Relaxed crystal structures

Na(H2S)(SeH) (C2/m), relaxed in r2SCAN+rVV10:
{"group": "C2/m", "cell": {"a": 10.71, "b": 11.021, "c": 4.906, "beta": 109.79}, "sites": [["Na", "4g", 0, 0.1657, 0], ["H", "4i", 0.2519, 0, 0.9186], ["H", "8j", 0.1012, 0.3688, 0.596], ["Se", "4i", 0.221, 0, 0.1886], ["S", "4h", 0, 0.2848, 0.5]]}

NaSH (R3m), relaxed in r2SCAN+rVV10:
{"group": "R3m", "cell": {"a": 4.388, "c": 8.851}, "sites": [["Na", "3a", 0, 0, 0], ["S", "3a", 0, 0, 0.493], ["H", "3a", 0, 0, 0.645]]}

LiSH (R3m), relaxed in r2SCAN+rVV10:
{"group": "R3m", "cell": {"a": 4.151, "c": 9.255}, "sites": [["Li", "3a", 0, 0, 0], ["S", "3a", 0, 0, 0.3737], ["H", "3a", 0, 0, 0.519]]}

AgSH (R3m), relaxed in r2SCAN+rVV10:
{"group": "R3m", "cell": {"a": 4.35, "c": 9.03}, "sites": [["Ag", "3a", 0, 0, 0], ["S", "3a", 0, 0, 0.3587], ["H", "3a", 0, 0, 0.5083]]}

NaSH (Imm2), relaxed in r2SCAN+rVV10:
{"group": "Imm2", "cell": {"a": 4.748, "b": 5.668, "c": 3.771}, "sites": [["Na", "2a", 0, 0, 0], ["S", "2b", 0, 0.5, 0.9652], ["H", "2b", 0, 0.5, 0.3211]]}

Na2Li(SH)3 (Cm), relaxed in r2SCAN+rVV10:
{"group": "Cm", "cell": {"a": 6.685, "b": 13.343, "c": 3.878, "beta": 120.81}, "sites": [["Li", "2a", 0, 0, 0], ["Na", "4b", -0.1643, 0.3329, 0.2694], ["S", "2a", 0.27, 0, 0.7246], ["S", "4b", 0.3229, 0.3371, 0.7621], ["H", "2a", 0.502, 0, 0.8849], ["H", "4b", 0.3859, 0.3496, 0.4861]]}

CuSH (R3m), relaxed in r2SCAN+rVV10:
{"group": "R3m", "cell": {"a": 3.902, "c": 9.46}, "sites": [["Cu", "3a", 0, 0, 0], ["S", "3a", 0, 0, 0.3507], ["H", "3a", 0, 0, 0.4942]]}

NaSH (P4mm), relaxed in r2SCAN+rVV10:
{"group": "P4mm", "cell": {"a": 3.991, "c": 4.029}, "sites": [["Na", "1b", 0.5, 0.5, 0.692], ["S", "1a", 0, 0, -0.344], ["H", "1a", 0, 0, 0.322]]}
